Relaxed structures from a DFT study of Al(N(CH3)2)I adsorbed on Al/Sc-terminated Al3Sc(111)

They can include metastable forms and reference structures, such as a clean host or a free molecule. Learned potentials proposed many of the starting structures, and made any amorphous part.

A slab (Al49C2H6INSc16), relaxed in rev-vdW-DF2 with the first 32 atoms held:
75
Lattice="11.5808 0 0 -5.7904 10.0292 0 0 0 25" pbc="T T F"
Sc 0 0 6
Al 2.895 0 6
Sc 5.79 0 6
Al 8.686 0 6
Al -1.448 2.507 6
Al 1.448 2.507 6
Al 4.343 2.507 6
Al 7.238 2.507 6
Sc -2.895 5.015 6
Al 0 5.015 6
Sc 2.895 5.015 6
Al 5.79 5.015 6
Al -4.343 7.522 6
Al -1.448 7.522 6
Al 1.448 7.522 6
Al 4.343 7.522 6
Al 1.448 0.836 8.364
Al 4.343 0.836 8.364
Al 7.238 0.836 8.364
Al 10.133 0.836 8.364
Sc 0 3.343 8.364
Al 2.895 3.343 8.364
Sc 5.79 3.343 8.364
Al 8.686 3.343 8.364
Al -1.448 5.85 8.364
Al 1.448 5.85 8.364
Al 4.343 5.85 8.364
Al 7.238 5.85 8.364
Sc -2.895 8.358 8.364
Al 0 8.358 8.364
Sc 2.895 8.358 8.364
Al 5.79 8.358 8.364
Sc 2.899 1.661 10.712
Sc 8.676 1.677 10.71
Al -1.456 4.163 10.721
Sc 5.801 6.688 10.712
Al 1.458 9.209 10.721
Al 0 1.707 10.777
Al 5.783 1.725 10.764
Al 1.435 4.17 10.79
Al 4.334 4.184 10.811
Al 7.188 4.159 10.764
Al -2.908 6.713 10.753
Sc -0.028 6.703 10.784
Al 2.897 6.702 10.79
Al -4.306 9.172 10.761
Al -1.477 9.192 10.753
Al 4.313 9.176 10.777
Sc 5.81 0.017 13.025
Sc 8.681 4.99 13.025
Sc -5.757 10.01 13.048
Al -0.066 4.772 13.071
Al 1.625 7.7 13.071
Al 8.726 0.03 13.249
Al 1.463 2.438 13.241
Al 4.366 2.528 13.249
Al 10.127 2.457 13.249
Sc 2.846 5.043 13.237
Al 5.785 4.984 13.249
Al -4.279 7.51 13.233
Al 4.411 7.543 13.241
Al -2.852 9.98 13.233
Al 7.218 2.519 13.267
Al -1.428 7.511 13.565
Al 0.76 6.248 15.016
N -0.842 7.173 15.579
H -1.968 5.379 15.808
H 0.15 9.044 15.809
C -1.809 6.339 16.33
C -0.603 8.427 16.331
H -2.779 6.856 16.421
H -1.535 9.009 16.421
I 2.429 5.285 16.727
H -1.434 6.112 17.343
H -0.219 8.214 17.344

A slab (Al49C2H6INSc16), relaxed in rev-vdW-DF2 with the first 32 atoms held:
75
Lattice="11.5808 0 0 -5.7904 10.0292 0 0 0 25" pbc="T T F"
Sc 0 0 6
Al 2.895 0 6
Sc 5.79 0 6
Al 8.686 0 6
Al -1.448 2.507 6
Al 1.448 2.507 6
Al 4.343 2.507 6
Al 7.238 2.507 6
Sc -2.895 5.015 6
Al 0 5.015 6
Sc 2.895 5.015 6
Al 5.79 5.015 6
Al -4.343 7.522 6
Al -1.448 7.522 6
Al 1.448 7.522 6
Al 4.343 7.522 6
Al 1.448 0.836 8.364
Al 4.343 0.836 8.364
Al 7.238 0.836 8.364
Al 10.133 0.836 8.364
Sc 0 3.343 8.364
Al 2.895 3.343 8.364
Sc 5.79 3.343 8.364
Al 8.686 3.343 8.364
Al -1.448 5.85 8.364
Al 1.448 5.85 8.364
Al 4.343 5.85 8.364
Al 7.238 5.85 8.364
Sc -2.895 8.358 8.364
Al 0 8.358 8.364
Sc 2.895 8.358 8.364
Al 5.79 8.358 8.364
Sc 2.888 1.669 10.701
Sc 8.696 1.668 10.701
Al 4.322 4.165 10.74
Sc -0.001 6.691 10.702
Sc 5.782 6.693 10.732
Al -4.325 9.201 10.748
Al -0.002 1.727 10.774
Al 5.792 1.714 10.767
Al -1.438 4.183 10.816
Al 1.427 4.178 10.819
Al 7.259 4.172 10.757
Al -2.897 6.704 10.821
Al 2.885 6.705 10.781
Al -1.478 9.179 10.763
Al 1.486 9.174 10.764
Al 4.322 9.196 10.751
Al 5.816 4.823 12.962
Sc 0.01 10.016 13.042
Sc 0.005 0.037 13.059
Al 4.331 7.622 13.125
Al 2.908 0.007 13.229
Al 7.233 2.437 13.194
Al -1.404 2.527 13.234
Al 4.36 2.472 13.212
Sc 2.963 5.039 13.204
Al 1.469 7.547 13.239
Al -1.421 7.555 13.19
Al -4.295 7.655 13.231
Al 1.459 2.534 13.268
Al 0.034 5.004 13.26
Sc 8.665 5.013 13.305
Al 2.896 10.015 13.261
Al 6.715 5.989 15.138
N 8.253 5.16 15.802
H 7.34 3.251 16.023
H -2.269 6.988 16.066
I 4.278 5.605 16.168
H 9.089 3.283 16.364
H -1.313 5.52 16.397
C 8.147 3.852 16.468
C -2.315 5.976 16.496
H 7.936 3.971 17.548
H -2.544 6.064 17.576

A slab (Al49C2H6INSc16), relaxed in rev-vdW-DF2 with the first 32 atoms held:
75
Lattice="11.5808 0 0 -5.7904 10.0292 0 0 0 25" pbc="T T F"
Sc 0 0 6
Al 2.895 0 6
Sc 5.79 0 6
Al 8.686 0 6
Al -1.448 2.507 6
Al 1.448 2.507 6
Al 4.343 2.507 6
Al 7.238 2.507 6
Sc -2.895 5.015 6
Al 0 5.015 6
Sc 2.895 5.015 6
Al 5.79 5.015 6
Al -4.343 7.522 6
Al -1.448 7.522 6
Al 1.448 7.522 6
Al 4.343 7.522 6
Al 1.448 0.836 8.364
Al 4.343 0.836 8.364
Al 7.238 0.836 8.364
Al 10.133 0.836 8.364
Sc 0 3.343 8.364
Al 2.895 3.343 8.364
Sc 5.79 3.343 8.364
Al 8.686 3.343 8.364
Al -1.448 5.85 8.364
Al 1.448 5.85 8.364
Al 4.343 5.85 8.364
Al 7.238 5.85 8.364
Sc -2.895 8.358 8.364
Al 0 8.358 8.364
Sc 2.895 8.358 8.364
Al 5.79 8.358 8.364
Sc 2.892 1.674 10.704
Sc 8.673 1.665 10.704
Sc -0.002 6.686 10.723
Sc 5.779 6.683 10.705
Al -0.007 1.707 10.766
Al 5.786 1.708 10.775
Al -1.448 4.174 10.808
Al 1.431 4.157 10.752
Al 4.365 4.163 10.768
Al 7.23 4.176 10.805
Al -2.9 6.697 10.81
Al 2.891 6.714 10.766
Al -4.324 9.181 10.757
Al -1.48 9.193 10.753
Al 1.463 9.179 10.764
Al 4.302 9.172 10.766
Sc 5.779 10.027 13.05
Sc 5.785 -0.001 13.067
Sc 2.889 5.011 13.072
Al -1.426 2.471 13.164
Al 1.444 2.49 13.236
Al 4.345 2.514 13.247
Al 7.195 2.491 13.217
Al 0.041 4.92 13.168
Al 5.748 4.973 13.202
Al 1.453 7.533 13.206
Al -4.369 7.575 13.155
Al -1.502 7.611 13.172
Al -2.915 10.028 13.225
Sc 8.682 5.014 13.315
Al 4.319 7.527 13.266
Al 2.878 9.999 13.26
Al -1.107 6.039 15.283
N -2.722 5.121 15.668
H -1.737 3.249 15.947
H -3.841 6.918 15.933
H 8.095 3.229 16.294
H 6.839 5.421 16.288
C 9.017 3.835 16.377
C 7.827 5.911 16.369
I 0.214 6.797 17.297
H 8.072 6.018 17.443
H 9.228 3.998 17.451

A slab (Al49C2H6INSc16), relaxed in rev-vdW-DF2 with the first 32 atoms held:
75
Lattice="11.5808 0 0 -5.7904 10.0292 0 0 0 25" pbc="T T F"
Sc 0 0 6
Al 2.895 0 6
Sc 5.79 0 6
Al 8.686 0 6
Al -1.448 2.507 6
Al 1.448 2.507 6
Al 4.343 2.507 6
Al 7.238 2.507 6
Sc -2.895 5.015 6
Al 0 5.015 6
Sc 2.895 5.015 6
Al 5.79 5.015 6
Al -4.343 7.522 6
Al -1.448 7.522 6
Al 1.448 7.522 6
Al 4.343 7.522 6
Al 1.448 0.836 8.364
Al 4.343 0.836 8.364
Al 7.238 0.836 8.364
Al 10.133 0.836 8.364
Sc 0 3.343 8.364
Al 2.895 3.343 8.364
Sc 5.79 3.343 8.364
Al 8.686 3.343 8.364
Al -1.448 5.85 8.364
Al 1.448 5.85 8.364
Al 4.343 5.85 8.364
Al 7.238 5.85 8.364
Sc -2.895 8.358 8.364
Al 0 8.358 8.364
Sc 2.895 8.358 8.364
Al 5.79 8.358 8.364
Sc 2.897 1.675 10.708
Sc 8.676 1.677 10.707
Sc -0.006 6.698 10.712
Sc 5.786 6.685 10.704
Al -0.003 1.703 10.83
Al 5.788 1.712 10.767
Al -1.428 4.181 10.763
Al 1.417 4.179 10.763
Al 4.363 4.171 10.758
Al 7.207 4.168 10.764
Al -2.903 6.737 10.779
Al 2.895 6.735 10.775
Al -4.352 9.194 10.792
Al -1.481 9.18 10.762
Al 1.468 9.184 10.755
Al 4.339 9.191 10.796
Sc 2.899 5.024 13.063
Sc 8.676 5.023 13.07
Sc -0.005 10.026 13.052
Al 2.846 9.977 13.147
Al 1.576 2.514 13.19
Al 4.383 2.538 13.221
Al 7.197 2.526 13.236
Al 10.011 2.52 13.176
Al -0.008 4.986 13.205
Al 5.781 5.001 13.245
Al -4.32 7.52 13.214
Al 1.457 7.534 13.25
Al 4.316 7.51 13.222
Al -2.862 9.973 13.151
Sc -0.006 0.012 13.31
Al -1.459 7.527 13.266
Al -0.01 2.091 15.251
N -0.018 0.234 15.657
H 2.094 0.137 15.934
H 9.447 0.178 15.924
H -4.569 8.662 16.326
H 4.497 8.683 16.31
C -4.62 9.765 16.377
C 4.571 9.785 16.369
I -0.01 3.624 17.255
H 1.139 0.031 17.443
H 10.393 0.044 17.436
